Relaxed structures: LaIrZn

Films of LaIrZn were cut with (001), (010) or (100) faces. Each has the bulk's composition, and bare surfaces. Indices refer to the conventional cell of the ordered crystal (Pnma). The in-plane lattice was held at the bulk's, and all atoms relaxed.

LaIrZn (Pnma), relaxed in PBEsol:
{"group": "Pnma", "cell": {"a": 7.083, "b": 4.13, "c": 8.216}, "sites": [["Ir", "4c", 0.2375, 0.75, 0.6207], ["La", "4c", 0.0335, 0.25, 0.8128], ["Zn", "4c", 0.1386, 0.25, 0.4369]]}

The (001) surface of LaIrZn (Pnma), 12.3 Å film, relaxed in r2SCAN:
18
Lattice="7.1744 0 0 0 4.1793 0 0 0 24.2913" pbc="T T F"
La 0.069 1.045 6.512
Ir 5.427 3.134 7.223
Zn 2.777 3.134 7.513
Zn 4.546 1.045 8.46
Ir 1.912 1.045 8.76
La 6.984 3.134 9.529
La 3.326 3.134 10.629
Ir 5.466 1.045 11.242
Zn 0.965 1.045 11.653
Zn 6.21 3.134 12.639
Ir 1.708 3.134 13.05
La 3.848 1.045 13.663
La 0.19 1.045 14.763
Ir 5.263 3.134 15.531
Zn 2.629 3.134 15.831
Zn 4.398 1.045 16.779
Ir 1.748 1.045 17.069
La 7.106 3.134 17.779

The (001) surface of LaIrZn (Pnma), 12.3 Å film, relaxed in PBEsol:
18
Lattice="7.0831 0 0 0 4.1302 0 0 0 24.2913" pbc="T T F"
La 0.095 1.033 6.581
Ir 5.374 3.098 7.246
Zn 2.741 3.098 7.556
Zn 4.499 1.033 8.514
Ir 1.871 1.033 8.858
La 6.884 3.098 9.571
La 3.287 3.098 10.643
Ir 5.385 1.033 11.214
Zn 0.966 1.033 11.632
Zn 6.117 3.098 12.659
Ir 1.698 3.098 13.077
La 3.796 1.033 13.649
La 0.199 1.033 14.721
Ir 5.213 3.098 15.433
Zn 2.584 3.098 15.777
Zn 4.342 1.033 16.735
Ir 1.709 1.033 17.046
La 6.988 3.098 17.711

The (010) surface of LaIrZn (Pnma), 8.3 Å film, relaxed in r2SCAN:
24
Lattice="8.2811 0 0 0 7.1744 0 0 0 19.196" pbc="T T F"
La 7.199 0.342 6.343
La 5.223 3.929 6.343
Zn 3.508 0.723 6.529
Zn 0.632 4.311 6.529
Ir 1.167 1.759 6.765
Ir 2.973 5.346 6.765
Ir 5.265 1.781 8.159
Ir 7.157 5.368 8.159
Zn 7.699 2.779 8.331
Zn 4.722 6.367 8.331
La 2.602 3.169 8.724
La 1.538 6.757 8.724
La 6.743 0.418 10.472
La 5.679 4.005 10.472
Zn 3.559 0.808 10.865
Zn 0.582 4.395 10.865
Ir 1.124 1.807 11.037
Ir 3.017 5.394 11.037
Ir 5.308 1.828 12.431
Ir 7.114 5.416 12.431
Zn 7.649 2.864 12.667
Zn 4.773 6.451 12.667
La 3.058 3.245 12.853
La 1.083 6.833 12.853

The (010) surface of LaIrZn (Pnma), 8.3 Å film, relaxed in PBEsol:
24
Lattice="8.2159 0 0 0 7.0831 0 0 0 19.196" pbc="T T F"
La 7.009 0.366 6.466
La 5.315 3.907 6.466
Zn 3.489 0.763 6.58
Zn 0.619 4.304 6.58
Ir 1.093 1.751 6.762
Ir 3.015 5.292 6.762
Ir 5.194 1.745 8.307
Ir 7.13 5.287 8.307
Zn 7.698 2.685 8.515
Zn 4.626 6.227 8.515
La 2.597 3.192 8.671
La 1.511 6.733 8.671
La 6.705 0.35 10.525
La 5.619 3.892 10.525
Zn 3.59 0.856 10.681
Zn 0.518 4.398 10.681
Ir 1.086 1.796 10.889
Ir 3.022 5.338 10.889
Ir 5.201 1.791 12.434
Ir 7.123 5.332 12.434
Zn 7.596 2.779 12.616
Zn 4.727 6.32 12.616
La 2.901 3.176 12.73
La 1.207 6.717 12.73

The (100) surface of LaIrZn (Pnma), 10.6 Å film, relaxed in r2SCAN:
18
Lattice="4.1793 0 0 0 8.2811 0 0 0 23.4471" pbc="T T F"
Ir 1.045 0.698 6.735
Zn 3.134 7.66 7.191
La 3.134 2.385 7.649
La 1.045 5.698 8.478
Zn 1.045 0.553 9.22
Ir 3.134 7.172 9.823
Ir 1.045 3.218 9.956
Zn 3.134 4.619 10.754
La 3.134 1.584 11.474
La 1.045 6.697 11.973
Zn 1.045 3.662 12.693
Ir 3.134 5.063 13.491
Ir 1.045 1.109 13.624
Zn 3.134 7.729 14.227
La 3.134 2.583 14.969
La 1.045 5.896 15.798
Zn 1.045 0.621 16.256
Ir 3.134 7.583 16.712

The (100) surface of LaIrZn (Pnma), 10.6 Å film, relaxed in PBEsol:
18
Lattice="4.1302 0 0 0 8.2159 0 0 0 23.4471" pbc="T T F"
Ir 1.033 0.743 6.775
Zn 3.098 7.635 7.262
La 3.098 2.387 7.748
La 1.033 5.654 8.504
Zn 1.033 0.531 9.259
Ir 3.098 7.115 9.854
Ir 1.033 3.174 9.97
Zn 3.098 4.589 10.772
La 3.098 1.567 11.473
La 1.033 6.649 11.974
Zn 1.033 3.627 12.675
Ir 3.098 5.042 13.477
Ir 1.033 1.101 13.594
Zn 3.098 7.685 14.188
La 3.098 2.562 14.943
La 1.033 5.829 15.699
Zn 1.033 0.581 16.186
Ir 3.098 7.473 16.672
